Relaxed structures from a DFT study of C on Se's site in free-standing monolayer 2H-WSe2

They can include metastable forms and reference structures, such as a clean host or a free molecule. Learned potentials proposed many of the starting structures, and made any amorphous part.

A slab (CSe161W81, charge -1, net moment 1 μB), relaxed in r2SCAN+rVV10:
243
Lattice="29.6926 0 0 -14.8463 25.7145 0 0 0 19" pbc="T T F"
Se 0 1.905 7.665
Se 3.314 1.903 7.89
Se 6.607 1.902 7.95
Se 23.085 1.902 7.949
Se 26.379 1.903 7.89
Se -1.656 4.776 7.89
Se 1.656 4.776 7.89
Se 4.955 4.766 7.941
Se 24.737 4.766 7.94
Se -3.301 7.628 7.949
Se 0 7.638 7.929
Se 3.301 7.628 7.95
Se -11.54 21.899 7.949
Se 11.54 21.899 7.949
Se 14.846 21.897 7.941
Se -13.188 24.75 7.89
Se -9.881 24.753 7.929
Se 9.881 24.753 7.929
Se 13.188 24.75 7.89
Se 9.901 1.904 7.984
Se 13.198 1.904 7.998
Se 16.494 1.904 7.998
Se 19.791 1.904 7.984
Se 8.252 4.762 7.976
Se 11.549 4.762 7.996
Se 14.846 4.762 8.003
Se 18.143 4.762 7.996
Se 21.44 4.762 7.976
Se 6.601 7.623 7.976
Se 9.899 7.62 7.996
Se 13.197 7.619 8.005
Se 16.495 7.619 8.005
Se 19.794 7.62 7.995
Se 23.092 7.623 7.976
Se -4.95 10.48 7.984
Se -1.651 10.487 7.971
Se 1.651 10.487 7.971
Se 4.95 10.48 7.984
Se 8.249 10.478 7.996
Se 11.547 10.477 8.005
Se 14.846 10.476 8.008
Se 18.145 10.477 8.005
Se 21.444 10.478 7.996
Se -6.598 13.335 7.998
Se -3.3 13.338 7.992
Se 0 13.341 7.989
Se 3.3 13.338 7.992
Se 6.598 13.335 7.998
Se 9.897 13.334 8.003
Se 13.197 13.333 8.005
Se 16.496 13.333 8.005
Se 19.795 13.334 8.003
Se -8.247 16.19 7.998
Se -4.948 16.191 7.999
Se -1.649 16.193 7.998
Se 1.649 16.193 7.998
Se 4.948 16.191 7.999
Se 8.247 16.19 7.998
Se 11.546 16.189 7.996
Se 14.846 16.189 7.995
Se 18.147 16.189 7.996
Se -9.895 19.045 7.984
Se -6.594 19.045 7.992
Se -3.297 19.047 7.998
Se 0 19.048 8.001
Se 3.297 19.047 7.998
Se 6.594 19.045 7.992
Se 9.895 19.045 7.984
Se 13.194 19.044 7.976
Se 16.498 19.044 7.976
Se -8.239 21.899 7.971
Se -4.943 21.901 7.989
Se -1.648 21.903 7.998
Se 1.647 21.903 7.998
Se 4.943 21.901 7.989
Se 8.239 21.898 7.971
Se -6.588 24.758 7.971
Se -3.295 24.76 7.992
Se 0 24.761 7.999
Se 3.295 24.76 7.992
Se 6.588 24.758 7.971
W 0 0.108 9.497
W -1.556 2.803 9.497
W 1.556 2.803 9.497
W 3.296 0.002 9.56
W 6.591 -0.001 9.616
W 9.894 -0.001 9.647
W 19.798 -0.001 9.647
W 23.102 -0.001 9.615
W 26.397 0.002 9.56
W 4.936 2.854 9.589
W 8.237 2.853 9.636
W 21.455 2.853 9.636
W 24.757 2.854 9.589
W -3.289 5.705 9.589
W 0 5.71 9.56
W 3.289 5.705 9.589
W 6.589 5.709 9.629
W 23.103 5.709 9.628
W -4.939 8.565 9.635
W -1.645 8.565 9.615
W 1.645 8.565 9.615
W 4.939 8.565 9.636
W -3.297 11.426 9.647
W 0 11.427 9.641
W 3.297 11.426 9.647
W -11.549 20.012 9.636
W -8.249 20.004 9.647
W 8.249 20.004 9.647
W 11.548 20.012 9.636
W 14.846 20.011 9.628
W -13.2 22.871 9.589
W -9.9 22.865 9.616
W -6.6 22.858 9.642
W 6.6 22.858 9.642
W 9.9 22.865 9.616
W 13.2 22.871 9.589
W 13.196 -0.001 9.662
W 16.497 -0.001 9.662
W 11.543 2.855 9.658
W 14.846 2.855 9.665
W 18.149 2.855 9.658
W 9.892 5.711 9.654
W 13.195 5.712 9.667
W 16.498 5.712 9.667
W 19.801 5.711 9.654
W 8.242 8.569 9.654
W 11.544 8.57 9.667
W 14.846 8.571 9.671
W 18.148 8.57 9.667
W 21.45 8.569 9.654
W -6.595 11.426 9.658
W 6.594 11.426 9.658
W 9.895 11.428 9.666
W 13.196 11.429 9.671
W 16.497 11.429 9.671
W 19.798 11.428 9.666
W -8.246 14.287 9.665
W -4.947 14.286 9.661
W -1.649 14.285 9.658
W 1.649 14.285 9.658
W 4.947 14.286 9.662
W 8.246 14.287 9.665
W 11.546 14.289 9.666
W 14.846 14.289 9.667
W 18.146 14.289 9.666
W -9.898 17.148 9.658
W -6.598 17.145 9.661
W -3.299 17.143 9.664
W 0 17.143 9.665
W 3.299 17.143 9.664
W 6.598 17.145 9.662
W 9.898 17.148 9.658
W 13.196 17.15 9.654
W 16.496 17.15 9.654
W -4.949 20.001 9.658
W -1.65 20 9.665
W 1.65 20 9.665
W 4.949 20.001 9.658
W -3.3 22.857 9.658
W 0 22.857 9.664
W 3.3 22.857 9.658
C 0 1.905 10.452
Se 3.211 1.909 11.21
Se 26.482 1.909 11.21
Se -1.609 4.683 11.21
Se 1.609 4.683 11.21
Se -13.245 24.837 11.21
Se 13.245 24.837 11.21
Se 6.56 1.902 11.28
Se 9.879 1.904 11.311
Se 13.191 1.904 11.326
Se 16.502 1.904 11.326
Se 19.814 1.904 11.311
Se 23.132 1.902 11.28
Se 4.916 4.743 11.267
Se 24.776 4.743 11.267
Se 8.227 4.754 11.304
Se 11.537 4.758 11.324
Se 14.846 4.759 11.33
Se 18.156 4.758 11.324
Se 21.466 4.754 11.304
Se -3.278 7.587 11.28
Se 0 7.581 11.264
Se 3.278 7.587 11.28
Se 6.581 7.605 11.304
Se 9.886 7.613 11.323
Se 13.193 7.616 11.332
Se 16.5 7.616 11.332
Se 19.807 7.613 11.322
Se 23.112 7.605 11.304
Se -4.938 10.461 11.311
Se -1.645 10.455 11.299
Se 1.644 10.455 11.299
Se 4.938 10.461 11.311
Se 8.239 10.469 11.324
Se 11.542 10.475 11.332
Se 14.846 10.476 11.335
Se 18.15 10.475 11.332
Se 21.453 10.469 11.324
Se -6.595 13.329 11.326
Se -3.296 13.324 11.32
Se 0 13.323 11.318
Se 3.296 13.325 11.321
Se 6.594 13.329 11.326
Se 9.895 13.335 11.33
Se 13.196 13.338 11.332
Se 16.497 13.338 11.332
Se 19.797 13.335 11.33
Se -8.25 16.196 11.326
Se -4.949 16.19 11.327
Se -1.65 16.187 11.327
Se 1.65 16.187 11.327
Se 4.949 16.19 11.327
Se 8.25 16.196 11.326
Se 11.549 16.202 11.324
Se 14.846 16.204 11.322
Se 18.144 16.202 11.324
Se -3.302 19.05 11.327
Se 0 19.048 11.33
Se 3.302 19.05 11.327
Se -9.906 19.065 11.311
Se -6.605 19.055 11.32
Se 6.605 19.055 11.321
Se 9.906 19.065 11.311
Se 13.2 19.07 11.304
Se 16.492 19.07 11.304
Se -11.564 21.939 11.28
Se -8.264 21.92 11.299
Se -4.958 21.911 11.318
Se -1.653 21.907 11.327
Se 1.653 21.907 11.327
Se 4.958 21.911 11.318
Se 8.263 21.92 11.299
Se 11.564 21.939 11.28
Se 14.846 21.943 11.267
Se -9.931 24.782 11.264
Se -6.619 24.768 11.299
Se -3.309 24.764 11.321
Se 0 24.763 11.327
Se 3.309 24.764 11.321
Se 6.619 24.768 11.299
Se 9.931 24.782 11.264

A slab (CSe71W36, charge -2), relaxed in rev-vdW-DF2:
108
Lattice="19.8263 0 0 -9.9132 17.1701 0 0 0 19" pbc="T T F"
Se -0.001 1.908 7.658
Se 3.306 1.919 7.927
Se 16.519 1.917 7.927
Se -1.66 4.767 7.928
Se 1.662 4.767 7.928
Se -8.267 16.21 7.926
Se 8.267 16.21 7.927
Se 6.611 1.904 7.963
Se 9.913 1.907 7.981
Se 13.216 1.904 7.964
Se 4.966 4.775 7.959
Se 8.264 4.768 7.981
Se 11.564 4.768 7.981
Se 14.861 4.775 7.96
Se -3.302 7.635 7.964
Se 0 7.632 7.953
Se 3.302 7.635 7.963
Se 6.609 7.634 7.981
Se 9.914 7.632 7.987
Se 13.219 7.634 7.981
Se -4.955 10.494 7.981
Se -1.651 10.495 7.977
Se 1.652 10.495 7.977
Se 4.955 10.494 7.982
Se 8.258 10.492 7.981
Se 11.568 10.492 7.981
Se 9.913 13.345 7.959
Se -6.604 13.355 7.963
Se -3.302 13.355 7.977
Se 0 13.355 7.979
Se 3.302 13.355 7.977
Se 6.604 13.355 7.963
Se -4.956 16.217 7.952
Se -1.651 16.215 7.977
Se 1.651 16.215 7.977
Se 4.955 16.216 7.952
W 3.293 0.007 9.607
W 6.599 -0.001 9.647
W 13.226 -0.001 9.647
W 16.533 0.007 9.607
W -0.001 0.152 9.557
W -1.521 2.785 9.558
W 1.518 2.785 9.559
W 4.958 2.87 9.631
W 14.869 2.869 9.632
W 0.001 5.71 9.608
W 3.312 5.721 9.631
W 16.516 5.721 9.632
W -1.646 8.578 9.647
W 1.647 8.578 9.647
W -4.96 14.317 9.647
W 4.96 14.317 9.647
W 8.266 14.304 9.631
W 11.56 14.304 9.631
W 9.913 -0.002 9.659
W 8.254 2.855 9.657
W 11.573 2.856 9.658
W 6.607 5.722 9.655
W 9.914 5.72 9.664
W 13.22 5.722 9.655
W -4.947 8.582 9.658
W 4.947 8.582 9.658
W 8.259 8.587 9.664
W 11.569 8.587 9.664
W -3.303 11.448 9.659
W 0 11.447 9.658
W 3.303 11.448 9.659
W 9.913 11.45 9.655
W -6.607 11.457 9.657
W 6.607 11.457 9.658
W -1.652 14.309 9.658
W 1.652 14.309 9.658
C -0.001 1.907 10.558
Se 3.221 1.927 11.271
Se 6.582 1.906 11.33
Se 9.913 1.907 11.336
Se 13.244 1.906 11.33
Se 16.605 1.925 11.272
Se -1.625 4.689 11.272
Se 1.627 4.688 11.272
Se 4.942 4.761 11.32
Se 8.255 4.765 11.339
Se 11.573 4.765 11.339
Se 14.886 4.76 11.32
Se -3.289 7.61 11.33
Se 0 7.591 11.316
Se 3.289 7.61 11.331
Se 6.602 7.628 11.339
Se 9.914 7.632 11.342
Se 13.225 7.628 11.339
Se -4.955 10.494 11.336
Se -1.65 10.483 11.334
Se 1.65 10.483 11.334
Se 4.956 10.494 11.337
Se 8.261 10.502 11.339
Se 11.566 10.502 11.339
Se -6.62 13.379 11.33
Se -3.313 13.362 11.334
Se 0 13.355 11.339
Se 3.313 13.362 11.334
Se 6.62 13.379 11.33
Se 9.914 13.374 11.319
Se -4.992 16.237 11.315
Se -1.663 16.22 11.334
Se 1.662 16.22 11.334
Se 4.991 16.236 11.316
Se -8.318 16.28 11.271
Se 8.318 16.28 11.271

A slab (CSe161W81, charge -2), relaxed in r2SCAN+rVV10:
243
Lattice="29.6926 0 0 -14.8463 25.7145 0 0 0 19" pbc="T T F"
Se 0 1.905 7.656
Se 3.301 1.915 7.929
Se 26.392 1.915 7.929
Se -1.659 4.758 7.93
Se 1.659 4.758 7.93
Se -13.205 24.756 7.929
Se 13.205 24.756 7.929
Se 6.6 1.9 7.97
Se 9.897 1.903 8.002
Se 13.197 1.902 8.012
Se 16.496 1.902 8.012
Se 19.796 1.903 8.002
Se 23.092 1.9 7.97
Se 4.959 4.768 7.963
Se 8.251 4.76 7.995
Se 11.548 4.759 8.01
Se 14.846 4.76 8.015
Se 18.145 4.759 8.01
Se 21.441 4.76 7.995
Se 24.733 4.768 7.963
Se -3.296 7.623 7.97
Se 0 7.619 7.959
Se 3.296 7.623 7.97
Se 6.598 7.623 7.995
Se 9.897 7.619 8.009
Se 13.196 7.618 8.016
Se 16.496 7.618 8.016
Se 19.796 7.619 8.009
Se 23.095 7.623 7.995
Se -4.947 10.477 8.002
Se -1.649 10.479 7.993
Se 1.649 10.479 7.993
Se 4.947 10.477 8.002
Se 8.246 10.478 8.01
Se 11.546 10.477 8.016
Se 14.846 10.476 8.018
Se 18.147 10.477 8.016
Se 21.447 10.478 8.01
Se -6.596 13.335 8.012
Se -3.298 13.336 8.008
Se 0 13.337 8.005
Se 3.298 13.336 8.008
Se 6.596 13.335 8.012
Se 9.895 13.335 8.015
Se 13.196 13.334 8.016
Se 16.497 13.334 8.016
Se 19.797 13.335 8.015
Se -8.245 16.192 8.012
Se -4.947 16.192 8.013
Se -1.649 16.192 8.013
Se 1.649 16.192 8.013
Se 4.947 16.192 8.013
Se 8.245 16.192 8.012
Se 11.544 16.191 8.01
Se 14.846 16.192 8.009
Se 18.148 16.191 8.01
Se -9.896 19.05 8.001
Se -6.596 19.048 8.008
Se -3.297 19.048 8.013
Se 0 19.048 8.014
Se 3.298 19.048 8.013
Se 6.596 19.048 8.008
Se 9.896 19.049 8.001
Se 13.193 19.046 7.994
Se 16.5 19.046 7.994
Se -11.542 21.906 7.969
Se -8.245 21.905 7.992
Se -4.946 21.903 8.005
Se -1.649 21.904 8.013
Se 1.649 21.904 8.013
Se 4.946 21.903 8.005
Se 8.245 21.905 7.992
Se 11.542 21.906 7.969
Se 14.846 21.893 7.963
Se -9.897 24.762 7.958
Se -6.596 24.76 7.992
Se -3.298 24.76 8.008
Se 0 24.76 8.013
Se 3.298 24.76 8.008
Se 6.596 24.76 7.992
Se 9.897 24.762 7.958
W 0 0.159 9.542
W -1.512 2.778 9.542
W 1.512 2.778 9.542
W 3.285 0.008 9.594
W 6.585 0.001 9.64
W 23.107 0.001 9.64
W 26.407 0.008 9.594
W 4.949 2.866 9.618
W 24.743 2.866 9.618
W 0 5.698 9.595
W 3.307 5.71 9.618
W 6.593 5.712 9.649
W 23.099 5.712 9.649
W 26.386 5.71 9.619
W -1.643 8.56 9.64
W 1.644 8.56 9.64
W 14.846 20.006 9.648
W -9.904 22.869 9.64
W 9.905 22.868 9.64
W 13.204 22.853 9.618
W 16.489 22.853 9.618
W 9.893 -0.002 9.665
W 19.8 -0.002 9.665
W 8.234 2.85 9.655
W 21.458 2.85 9.655
W 11.543 2.853 9.672
W 14.846 2.853 9.677
W 18.149 2.853 9.672
W 9.894 5.71 9.669
W 13.195 5.711 9.678
W 16.497 5.711 9.678
W 19.799 5.71 9.669
W -4.936 8.564 9.655
W 4.936 8.564 9.655
W 8.242 8.57 9.669
W 11.544 8.57 9.678
W 14.846 8.57 9.681
W 18.149 8.57 9.678
W 21.45 8.57 9.669
W -6.593 11.427 9.672
W -3.295 11.425 9.665
W 0 11.426 9.661
W 3.295 11.426 9.665
W 6.593 11.427 9.672
W 9.894 11.429 9.678
W 13.195 11.43 9.681
W 16.497 11.43 9.681
W 19.799 11.429 9.678
W -8.245 14.288 9.677
W -4.945 14.286 9.676
W -1.648 14.285 9.674
W 1.648 14.285 9.674
W 4.946 14.286 9.676
W 8.245 14.288 9.677
W 11.545 14.289 9.678
W 14.846 14.29 9.678
W 18.148 14.289 9.678
W -9.896 17.149 9.672
W -6.596 17.146 9.675
W -3.298 17.144 9.678
W 0 17.143 9.678
W 3.298 17.144 9.677
W 6.597 17.146 9.675
W 9.896 17.148 9.672
W 13.195 17.149 9.668
W 16.498 17.149 9.668
W -11.547 20.016 9.654
W -8.249 20.006 9.665
W -4.949 20.002 9.673
W -1.649 20 9.678
W 1.65 20 9.678
W 4.949 20.002 9.673
W 8.249 20.006 9.665
W 11.548 20.016 9.654
W -6.601 22.859 9.661
W -3.3 22.857 9.673
W 0 22.856 9.678
W 3.301 22.857 9.673
W 6.601 22.859 9.661
W -1.651 25.712 9.675
W 1.651 25.712 9.675
C 0 1.905 10.542
Se 3.212 1.924 11.242
Se 26.48 1.924 11.242
Se -1.623 4.677 11.243
Se 1.623 4.677 11.243
Se -13.257 24.828 11.242
Se 13.257 24.828 11.242
Se 6.562 1.902 11.308
Se 9.879 1.903 11.327
Se 13.192 1.902 11.339
Se 16.501 1.902 11.339
Se 19.813 1.903 11.327
Se 23.131 1.902 11.308
Se 4.928 4.75 11.294
Se 24.765 4.75 11.294
Se 8.231 4.754 11.322
Se 11.539 4.757 11.337
Se 14.846 4.758 11.342
Se 18.154 4.757 11.337
Se 21.462 4.754 11.322
Se -3.279 7.589 11.308
Se 0 7.571 11.291
Se 3.279 7.589 11.308
Se 6.583 7.608 11.322
Se 9.887 7.613 11.335
Se 13.193 7.616 11.342
Se 16.499 7.616 11.342
Se 19.805 7.613 11.335
Se 23.109 7.608 11.322
Se -4.938 10.461 11.327
Se -1.644 10.454 11.319
Se 1.644 10.454 11.319
Se 4.938 10.461 11.327
Se 8.24 10.472 11.337
Se 11.543 10.475 11.342
Se 14.846 10.476 11.344
Se 18.15 10.475 11.342
Se 21.453 10.472 11.337
Se -6.593 13.33 11.339
Se -3.295 13.325 11.336
Se 0 13.323 11.334
Se 3.295 13.325 11.336
Se 6.594 13.33 11.339
Se 9.894 13.336 11.341
Se 13.196 13.338 11.342
Se 16.497 13.338 11.342
Se 19.798 13.336 11.342
Se -8.248 16.197 11.339
Se -4.948 16.191 11.341
Se -1.649 16.188 11.341
Se 1.649 16.188 11.341
Se 4.948 16.191 11.341
Se 8.248 16.197 11.339
Se 11.547 16.201 11.337
Se 14.846 16.203 11.335
Se 18.145 16.201 11.337
Se -3.302 19.05 11.341
Se 0 19.048 11.343
Se 3.302 19.05 11.341
Se -9.905 19.065 11.327
Se -6.604 19.056 11.335
Se 6.604 19.056 11.335
Se 9.905 19.065 11.327
Se 13.199 19.066 11.321
Se 16.494 19.066 11.321
Se -11.563 21.938 11.307
Se -8.264 21.921 11.319
Se -4.958 21.91 11.334
Se -1.652 21.906 11.341
Se 1.653 21.906 11.341
Se 4.958 21.91 11.334
Se 8.264 21.921 11.319
Se 11.563 21.938 11.307
Se 14.846 21.93 11.294
Se -9.939 24.786 11.291
Se -6.62 24.768 11.319
Se -3.309 24.763 11.336
Se 0 24.762 11.341
Se 3.309 24.763 11.336
Se 6.621 24.768 11.319
Se 9.939 24.786 11.291
